Relaxed structures from a DFT study of ZnEt2 adsorbed on bare GaAs(110)

They can include metastable forms and reference structures, such as a clean host or a free molecule. Learned potentials proposed many of the starting structures, and made any amorphous part.

A slab (As30C4Ga30H10Zn), relaxed in r2SCAN+rVV10 with the first 24 atoms held:
75
Lattice="11.9803 0 0 0 11.2952 0 0 0 32" pbc="T T F"
As 1.997 1.584 5
As 5.99 1.583 5.001
As 9.984 1.584 5
As 1.997 7.231 5
As 5.99 7.231 5
As 9.984 7.231 5
Ga 0 0.397 5.671
Ga 3.993 0.396 5.671
Ga 7.987 0.396 5.671
Ga 0 6.044 5.671
Ga 3.993 6.044 5.671
Ga 7.987 6.044 5.671
Ga 1.996 2.787 7.159
Ga 5.99 2.787 7.159
Ga 9.984 2.787 7.159
As 0 4.211 7.239
As 3.993 4.21 7.239
As 7.987 4.21 7.239
Ga 1.997 8.434 7.158
Ga 5.99 8.434 7.159
Ga 9.984 8.434 7.158
As 0 9.858 7.238
As 3.994 9.858 7.238
As 7.987 9.858 7.238
Ga 3.99 0.002 9.241
As 1.985 1.427 9.231
As 6.001 1.415 9.223
As 9.985 1.427 9.227
Ga 4.008 5.648 9.221
Ga 11.966 5.647 9.228
Ga 7.988 5.651 9.23
As 1.997 7.059 9.2
As 5.994 7.09 9.237
As 9.981 7.088 9.237
Ga 7.997 11.279 9.244
Ga 11.973 11.276 9.262
As 3.99 4.141 11.159
As 0.001 4.182 11.206
As 8.003 4.202 11.203
Ga 1.951 8.513 11.166
Ga 1.978 2.713 11.347
Ga 9.988 2.735 11.326
Ga 6.016 2.767 11.286
Ga 5.99 8.466 11.294
Ga 10.023 8.476 11.288
As 3.988 9.883 11.265
As 7.998 9.876 11.27
As 11.972 9.945 11.302
Ga 4.135 5.927 12.712
Ga 8.027 0.447 12.837
Ga 7.978 6.014 12.776
Ga 11.799 5.965 12.791
Ga 3.968 0.449 12.855
As 2.01 7.014 13.191
Ga 11.974 0.095 13.339
As 1.972 1.599 13.492
As 6 1.612 13.455
As 10.011 1.617 13.47
As 5.99 7.226 13.465
As 9.929 7.258 13.483
Zn 2.759 8.799 14.53
H 0.645 9.437 14.934
H 10.913 9.719 14.944
C 11.873 10.244 14.975
H 4.616 10.401 15.055
C 3.78 10.009 15.648
H 3.154 10.863 15.918
H 0.986 0.291 16.303
H 11.226 0.511 16.329
C 0.033 11.052 16.26
H 4.974 8.462 16.624
C 4.33 9.303 16.891
H 11.944 10.423 17.153
H 3.53 8.919 17.526
H 4.927 9.99 17.498

A slab (As30C4Ga30H10Zn), relaxed in r2SCAN+rVV10 with the first 24 atoms held:
75
Lattice="11.9803 0 0 0 11.2952 0 0 0 32" pbc="T T F"
As 1.997 1.584 5
As 5.99 1.583 5.001
As 9.984 1.584 5
As 1.997 7.231 5
As 5.99 7.231 5
As 9.984 7.231 5
Ga 0 0.397 5.671
Ga 3.993 0.396 5.671
Ga 7.987 0.396 5.671
Ga 0 6.044 5.671
Ga 3.993 6.044 5.671
Ga 7.987 6.044 5.671
Ga 1.996 2.787 7.159
Ga 5.99 2.787 7.159
Ga 9.984 2.787 7.159
As 0 4.211 7.239
As 3.993 4.21 7.239
As 7.987 4.21 7.239
Ga 1.997 8.434 7.158
Ga 5.99 8.434 7.159
Ga 9.984 8.434 7.158
As 0 9.858 7.238
As 3.994 9.858 7.238
As 7.987 9.858 7.238
Ga 3.994 0.006 9.227
Ga 7.983 0.002 9.237
Ga 11.973 0.007 9.233
As 1.995 1.435 9.231
As 5.985 1.442 9.238
As 9.979 1.436 9.234
Ga 4.008 5.636 9.238
Ga 7.993 5.634 9.238
Ga 11.974 5.635 9.235
As 2.002 7.054 9.207
As 5.999 7.076 9.233
As 9.984 7.074 9.228
As 0 4.193 11.228
As 7.997 4.183 11.226
Ga 1.981 8.461 11.212
As 3.993 9.871 11.213
As 7.993 9.865 11.236
As 11.978 9.877 11.21
Ga 10 2.743 11.34
Ga 1.994 2.761 11.32
Ga 5.984 2.791 11.322
As 3.977 4.224 11.25
Ga 9.993 8.442 11.285
Ga 5.989 8.451 11.289
Ga 4.024 0.369 12.85
Ga 8.028 0.399 12.82
Ga 7.95 6.023 12.768
Ga 11.912 6.038 12.767
Ga 3.997 6.083 12.797
Ga 0.062 0.16 13.07
As 9.934 7.221 13.447
As 1.938 7.257 13.383
As 10.046 1.538 13.481
As 2.027 1.583 13.461
As 6.023 1.582 13.47
As 5.99 7.257 13.466
H 4.294 9.868 14.441
H 10.87 9.794 14.488
Zn 1.721 9.821 14.554
C 11.738 10.083 15.085
C 3.554 9.973 15.254
H 11.525 11.048 15.553
H 3.692 10.973 15.68
H 0.09 8.025 15.813
H 3.719 7.896 15.915
C 11.89 9.027 16.209
C 3.878 8.905 16.304
H 4.919 8.963 16.634
H 10.966 8.983 16.793
H 0.719 9.267 16.904
H 3.246 9.017 17.188

A slab (As30C4Ga30H10Zn), relaxed in r2SCAN+rVV10 with the first 24 atoms held:
75
Lattice="11.9803 0 0 0 11.2952 0 0 0 32" pbc="T T F"
As 1.997 1.584 5
As 5.99 1.583 5.001
As 9.984 1.584 5
As 1.997 7.231 5
As 5.99 7.231 5
As 9.984 7.231 5
Ga 0 0.397 5.671
Ga 3.993 0.396 5.671
Ga 7.987 0.396 5.671
Ga 0 6.044 5.671
Ga 3.993 6.044 5.671
Ga 7.987 6.044 5.671
Ga 1.996 2.787 7.159
Ga 5.99 2.787 7.159
Ga 9.984 2.787 7.159
As 0 4.211 7.239
As 3.993 4.21 7.239
As 7.987 4.21 7.239
Ga 1.997 8.434 7.158
Ga 5.99 8.434 7.159
Ga 9.984 8.434 7.158
As 0 9.858 7.238
As 3.994 9.858 7.238
As 7.987 9.858 7.238
As 1.994 1.424 9.222
As 5.992 1.427 9.23
As 9.985 1.409 9.217
Ga 7.987 5.646 9.237
Ga 11.977 5.649 9.232
Ga 3.996 5.655 9.223
As 1.996 7.082 9.23
As 5.992 7.088 9.236
As 9.981 7.085 9.233
Ga 0.008 11.28 9.243
Ga 3.992 11.288 9.241
Ga 7.98 11.284 9.238
As -0.001 4.202 11.22
As 3.987 4.187 11.183
As 8.009 4.202 11.229
As 0.006 9.898 11.247
Ga 1.989 2.768 11.289
Ga 5.996 2.797 11.289
Ga 10.005 2.757 11.27
Ga 1.975 8.439 11.297
Ga 5.982 8.445 11.31
Ga 10.005 8.464 11.288
As 3.98 9.867 11.252
As 7.983 9.87 11.251
Ga 3.999 5.998 12.748
Ga 3.966 0.429 12.808
Ga 7.943 0.422 12.819
Ga 0.004 6.038 12.783
Ga 7.981 6.047 12.784
Ga 0.065 0.179 13.12
As 2.019 7.188 13.44
As 5.966 7.202 13.449
As 9.988 7.242 13.443
As 1.988 1.644 13.454
As 5.961 1.624 13.462
As 9.965 1.603 13.454
H 1.271 9.921 14.304
H 7.181 10.037 14.743
Zn 10.323 10.617 14.809
C 0.388 10.137 14.915
H 11.969 9.125 15.078
H 7.923 8.58 15.364
C 7.659 9.604 15.631
H 1.218 0.502 16.057
C 8.873 10.397 16.095
C 0.801 10.803 16.228
H 8.585 0.116 16.39
H 6.882 9.555 16.4
H 1.56 10.207 16.741
H 11.941 10.918 16.918
H 9.313 9.924 16.979

A slab (As30C4Ga30H10Zn), relaxed in r2SCAN+rVV10 with the first 24 atoms held:
75
Lattice="11.9803 0 0 0 11.2952 0 0 0 32" pbc="T T F"
As 1.997 1.584 5
As 5.99 1.583 5.001
As 9.984 1.584 5
As 1.997 7.231 5
As 5.99 7.231 5
As 9.984 7.231 5
Ga 0 0.397 5.671
Ga 3.993 0.396 5.671
Ga 7.987 0.396 5.671
Ga 0 6.044 5.671
Ga 3.993 6.044 5.671
Ga 7.987 6.044 5.671
Ga 1.996 2.787 7.159
Ga 5.99 2.787 7.159
Ga 9.984 2.787 7.159
As 0 4.211 7.239
As 3.993 4.21 7.239
As 7.987 4.21 7.239
Ga 1.997 8.434 7.158
Ga 5.99 8.434 7.159
Ga 9.984 8.434 7.158
As 0 9.858 7.238
As 3.994 9.858 7.238
As 7.987 9.858 7.238
Ga 7.987 -0.001 9.234
As 1.998 1.429 9.229
As 5.988 1.427 9.23
As 9.987 1.428 9.229
Ga 0.003 5.649 9.231
Ga 3.994 5.647 9.232
Ga 7.988 5.641 9.233
As 1.998 7.084 9.235
As 5.992 7.078 9.23
As 9.983 7.079 9.23
Ga 0.002 11.29 9.235
Ga 3.994 11.29 9.235
As 4.001 4.2 11.217
As 7.988 4.167 11.201
As 11.978 4.2 11.215
As -0.001 9.867 11.24
As 3.999 9.865 11.24
As 7.988 9.892 11.229
Ga 1.999 2.787 11.297
Ga 5.988 2.753 11.318
Ga 9.99 2.757 11.316
Ga 1.999 8.446 11.303
Ga 6.009 8.456 11.282
Ga 9.969 8.461 11.278
Ga 4.003 0.412 12.809
Ga 11.977 0.415 12.807
Ga 0.027 6.02 12.787
Ga 3.972 6.022 12.789
Ga 7.987 5.969 12.777
Ga 7.993 0.276 12.998
As 5.996 7.201 13.409
As 9.981 7.199 13.399
As 2.001 1.597 13.461
As 5.991 1.598 13.482
As 9.991 1.604 13.479
As 1.998 7.236 13.47
H 7.109 10.014 14.388
H 8.937 10.026 14.384
H 7.58 4.877 14.902
C 8.025 9.956 14.995
H 9.275 4.99 15.412
Zn 8.029 8.014 15.45
C 8.244 5.042 15.77
H 8.019 0.662 15.929
C 8.021 10.896 16.198
H 8.081 4.168 16.408
C 7.943 6.356 16.482
H 7.141 10.723 16.822
H 8.9 10.728 16.823
H 6.935 6.324 16.91
H 8.629 6.471 17.328

A slab (As30C4Ga30H10Zn), relaxed in r2SCAN+rVV10 with the first 24 atoms held:
75
Lattice="11.9803 0 0 0 11.2952 0 0 0 32" pbc="T T F"
As 1.997 1.584 5
As 5.99 1.583 5.001
As 9.984 1.584 5
As 1.997 7.231 5
As 5.99 7.231 5
As 9.984 7.231 5
Ga 0 0.397 5.671
Ga 3.993 0.396 5.671
Ga 7.987 0.396 5.671
Ga 0 6.044 5.671
Ga 3.993 6.044 5.671
Ga 7.987 6.044 5.671
Ga 1.996 2.787 7.159
Ga 5.99 2.787 7.159
Ga 9.984 2.787 7.159
As 0 4.211 7.239
As 3.993 4.21 7.239
As 7.987 4.21 7.239
Ga 1.997 8.434 7.158
Ga 5.99 8.434 7.159
Ga 9.984 8.434 7.158
As 0 9.858 7.238
As 3.994 9.858 7.238
As 7.987 9.858 7.238
Ga 7.984 0.001 9.243
As 1.999 1.426 9.227
As 5.978 1.423 9.227
As 9.996 1.413 9.223
Ga -0.001 5.651 9.23
Ga 3.978 5.65 9.226
Ga 8 5.651 9.218
As 1.991 7.089 9.238
As 5.989 7.063 9.205
As 9.986 7.092 9.235
Ga 0.012 11.276 9.246
Ga 3.986 11.274 9.262
As 7.981 4.135 11.148
As 0.014 4.197 11.201
As 3.991 4.189 11.204
Ga 5.947 8.518 11.175
Ga 2 2.736 11.325
Ga 5.964 2.719 11.333
Ga 10.006 2.762 11.287
Ga 2.037 8.475 11.29
Ga 9.985 8.463 11.296
As 0.011 9.875 11.275
As 3.985 9.946 11.303
As 7.983 9.883 11.272
Ga 8.133 5.914 12.703
Ga 0.036 0.448 12.841
Ga 7.953 0.46 12.846
Ga 0 6.008 12.775
Ga 3.826 5.967 12.798
As 6.021 7.017 13.196
Ga 3.984 0.1 13.337
As 2.021 1.62 13.469
As 5.957 1.613 13.477
As 9.987 1.609 13.461
As 9.986 7.21 13.457
As 1.948 7.255 13.485
Zn 6.763 8.731 14.637
H 4.624 9.429 14.911
H 2.916 9.745 14.953
C 3.888 10.248 14.971
H 9.644 10.008 15.173
H 7.312 11.005 15.537
C 7.572 9.993 15.868
C 9.076 9.856 16.094
H 5.031 0.262 16.289
H 3.297 0.528 16.336
C 4.065 11.05 16.256
H 9.345 8.867 16.469
H 7.022 9.845 16.804
H 9.429 10.595 16.82
H 3.989 10.422 17.148

A slab (As30C4Ga30H10Zn), relaxed in r2SCAN+rVV10 with the first 24 atoms held:
75
Lattice="11.9803 0 0 0 11.2952 0 0 0 32" pbc="T T F"
As 1.997 1.584 5
As 5.99 1.583 5.001
As 9.984 1.584 5
As 1.997 7.231 5
As 5.99 7.231 5
As 9.984 7.231 5
Ga 0 0.397 5.671
Ga 3.993 0.396 5.671
Ga 7.987 0.396 5.671
Ga 0 6.044 5.671
Ga 3.993 6.044 5.671
Ga 7.987 6.044 5.671
Ga 1.996 2.787 7.159
Ga 5.99 2.787 7.159
Ga 9.984 2.787 7.159
As 0 4.211 7.239
As 3.993 4.21 7.239
As 7.987 4.21 7.239
Ga 1.997 8.434 7.158
Ga 5.99 8.434 7.159
Ga 9.984 8.434 7.158
As 0 9.858 7.238
As 3.994 9.858 7.238
As 7.987 9.858 7.238
Ga 0.002 0.001 9.23
Ga 3.993 0 9.231
As 1.997 1.437 9.235
As 5.992 1.431 9.229
As 9.983 1.431 9.23
Ga 0.001 5.643 9.235
Ga 3.992 5.642 9.235
Ga 7.987 5.647 9.234
As 1.997 7.077 9.229
As 5.987 7.075 9.229
As 9.987 7.075 9.229
Ga 7.987 11.289 9.232
As 3.998 4.218 11.241
As 7.987 4.246 11.229
As 11.978 4.22 11.241
As 4 9.849 11.216
As 7.987 9.815 11.2
As 11.976 9.849 11.215
Ga 1.997 2.799 11.303
Ga 6.007 2.809 11.28
Ga 9.967 2.814 11.279
Ga 1.998 8.435 11.296
Ga 5.986 8.402 11.316
Ga 9.989 8.405 11.314
Ga 7.984 0.321 12.776
Ga 0.025 0.374 12.787
Ga 3.969 0.375 12.787
Ga 4.002 6.061 12.809
Ga 11.976 6.064 12.808
Ga 7.991 5.925 12.999
As 5.993 1.554 13.406
As 9.977 1.551 13.4
As 1.996 1.589 13.471
As 1.999 7.246 13.461
As 5.989 7.248 13.481
As 9.989 7.253 13.479
H 7.104 4.368 14.379
H 8.932 4.384 14.387
H 7.554 10.531 14.91
C 8.017 4.314 14.991
Zn 8.02 2.372 15.447
H 9.251 10.636 15.416
C 8.221 10.695 15.775
H 8.002 6.318 15.921
C 8.002 5.256 16.192
H 8.055 9.823 16.417
C 7.928 0.717 16.485
H 7.117 5.085 16.808
H 8.876 5.09 16.825
H 6.92 0.691 16.914
H 8.615 0.832 17.33

A slab (As30C4Ga30H10Zn), relaxed in r2SCAN+rVV10 with the first 24 atoms held:
75
Lattice="11.9803 0 0 0 11.2952 0 0 0 32" pbc="T T F"
As 1.997 1.584 5
As 5.99 1.583 5.001
As 9.984 1.584 5
As 1.997 7.231 5
As 5.99 7.231 5
As 9.984 7.231 5
Ga 0 0.397 5.671
Ga 3.993 0.396 5.671
Ga 7.987 0.396 5.671
Ga 0 6.044 5.671
Ga 3.993 6.044 5.671
Ga 7.987 6.044 5.671
Ga 1.996 2.787 7.159
Ga 5.99 2.787 7.159
Ga 9.984 2.787 7.159
As 0 4.211 7.239
As 3.993 4.21 7.239
As 7.987 4.21 7.239
Ga 1.997 8.434 7.158
Ga 5.99 8.434 7.159
Ga 9.984 8.434 7.158
As 0 9.858 7.238
As 3.994 9.858 7.238
As 7.987 9.858 7.238
Ga 3.989 0.021 9.224
Ga 7.995 -0.001 9.231
As 1.98 1.432 9.226
As 6.001 1.437 9.235
As 9.983 1.444 9.24
Ga 3.989 5.64 9.226
Ga 11.972 5.637 9.243
As 1.993 7.069 9.227
As 5.997 7.053 9.2
As 9.983 7.074 9.226
Ga 11.971 11.289 9.234
Ga 8.003 5.624 9.265
As 4.001 4.143 11.179
Ga 5.989 8.456 11.203
As 7.999 9.845 11.221
As 11.964 9.843 11.219
As 3.987 9.863 11.209
Ga 1.969 2.779 11.296
Ga 6.064 2.797 11.306
Ga 9.943 2.819 11.307
As 11.967 4.23 11.259
As 7.991 4.301 11.309
Ga 1.991 8.442 11.278
Ga 9.977 8.387 11.316
Ga 3.901 5.958 12.712
Ga -0.001 0.384 12.778
Ga 3.996 0.394 12.792
Ga 7.997 0.386 12.784
Ga 11.93 6.075 12.837
As 5.971 7.08 13.236
Ga 8.144 5.666 13.382
As 2.011 7.217 13.439
As 1.993 1.576 13.454
As 5.999 1.568 13.451
As 9.989 1.572 13.452
As 9.982 7.294 13.493
Zn 4.802 8.683 14.519
H 7.038 4.001 14.954
C 7.912 4.649 15.064
H 1.935 9.991 15.121
H 8.783 3.992 15.156
H 4.27 11.011 15.388
C 4.03 9.998 15.731
C 2.538 9.866 16.023
H 6.896 6.202 16.204
C 7.778 5.56 16.28
H 8.645 6.216 16.393
H 2.288 8.885 16.431
H 4.617 9.872 16.649
H 2.211 10.622 16.744
H 7.68 4.984 17.204

A slab (As30C4Ga30H10Zn), relaxed in r2SCAN+rVV10 with the first 24 atoms held:
75
Lattice="11.9803 0 0 0 11.2952 0 0 0 32" pbc="T T F"
As 1.997 1.584 5
As 5.99 1.583 5.001
As 9.984 1.584 5
As 1.997 7.231 5
As 5.99 7.231 5
As 9.984 7.231 5
Ga 0 0.397 5.671
Ga 3.993 0.396 5.671
Ga 7.987 0.396 5.671
Ga 0 6.044 5.671
Ga 3.993 6.044 5.671
Ga 7.987 6.044 5.671
Ga 1.996 2.787 7.159
Ga 5.99 2.787 7.159
Ga 9.984 2.787 7.159
As 0 4.211 7.239
As 3.993 4.21 7.239
As 7.987 4.21 7.239
Ga 1.997 8.434 7.158
Ga 5.99 8.434 7.159
Ga 9.984 8.434 7.158
As 0 9.858 7.238
As 3.994 9.858 7.238
As 7.987 9.858 7.238
Ga 4.001 0.002 9.231
Ga 11.978 0.019 9.225
As 2.005 1.439 9.239
As 5.992 1.443 9.237
As 9.97 1.434 9.226
Ga 7.978 5.637 9.242
Ga 11.974 5.638 9.23
As 2.003 7.048 9.195
As 5.987 7.072 9.225
As 9.979 7.069 9.229
Ga 7.98 11.29 9.231
Ga 4.008 5.619 9.266
As 0.003 4.157 11.198
Ga 2.001 8.455 11.191
As 4.008 9.846 11.219
As 7.969 9.843 11.213
As 11.976 9.861 11.209
Ga 2.061 2.794 11.318
Ga 5.953 2.814 11.305
Ga 9.954 2.785 11.294
As 7.972 4.233 11.259
As 3.998 4.287 11.305
Ga 5.984 8.384 11.314
Ga 9.978 8.445 11.28
Ga 11.882 5.979 12.735
Ga 3.999 0.384 12.787
Ga 7.982 0.381 12.773
Ga 11.974 0.39 12.794
Ga 7.949 6.08 12.837
As 2.015 7.05 13.206
As 9.972 1.579 13.448
Ga 4.174 5.645 13.375
As 1.998 1.554 13.467
As 5.994 1.569 13.451
As 9.99 7.244 13.456
As 5.995 7.29 13.49
Zn 1.017 8.708 14.526
H 3.056 4.003 14.962
C 3.941 4.637 15.063
H 11.457 10.62 15.134
H 4.801 3.966 15.151
C 0.174 9.995 15.707
H 0.944 10.67 16.091
H 2.969 6.222 16.198
C 3.833 5.556 16.275
H 4.718 6.188 16.383
H 10.61 8.648 16.462
C 11.395 9.304 16.844
H 3.721 4.987 17.202
H 0.078 8.697 17.464
H 10.918 10.038 17.5

The free adsorbate (C4H10Zn), relaxed in r2SCAN+rVV10:
15
C4H10Zn
Zn -0.053 -0.001 -0.016
C 0.152 -2.912 -0.21
C -0.119 -1.763 0.768
H 0.105 -3.888 0.283
H -0.573 -2.931 -1.027
H 1.142 -2.832 -0.666
H 0.601 -1.798 1.593
H -1.103 -1.895 1.234
C -0.06 2.909 0.228
C 0.015 1.766 -0.791
H 0.763 2.87 0.945
H -0.018 3.89 -0.254
H -0.986 2.878 0.806
H -0.802 1.856 -1.515
H 0.936 1.849 -1.378
